ScBSe3 (I-4m2)

The formula and the starting structure were drawn at random, so another structure may well be more stable.

We optimised the atoms and lattice with plane-wave PBE in GPAW, keeping the symmetry. For comparison we relaxed it with the machine-learned potential PET-MAD-S 1.6.

Computing times, on virtual CPUs of a shared server
Method | k-points | One run
PBE (GPAW) | 11×11×11 | 3.4 min on 4 CPUs
r2SCAN (VASP) | 11×11×11 | not given
PET-MAD-S 1.6 | n/a | under 1 s on 1 CPU
One run is the wall time to compute the 5-atom cell from scratch, at fixed geometry with those k-points, plus any analysis of its bands, orbitals and charges, which differs between methods.

The density of states is a broadened average over interpolated bands, and can be 20% or more from the value at the Fermi level itself.

{"space_group": "I-4m2 (No. 119)", "abc_angstrom": [3.624, 3.624, 15.71], "angles": [90, 90, 90], "sites": [["B", "2b", 0, 0, 0.5], ["Sc", "2c", 0, 0.5, 0.25], ["Se", "4f", 0, 0.5, 0.0752], ["Se", "2d", 0.5, 0, 0.25]]}

At 0 K, PET-MAD-S 1.6 finds no imaginary vibration in a supercell of 20 atoms.

Formation energy (eV/atom): PBE gives −0.660, PET-MAD-S 1.6 gives −0.806
Volume per atom (Å³): PBE gives 20.64, PET-MAD-S 1.6 gives 20.65
Bulk modulus (GPa): PET-MAD-S 1.6 gives 79
Density of states at E_F (states/eV per atom): PBE gives 0.24

It has no band gap in PBE, and the states at the Fermi level are mainly Se p.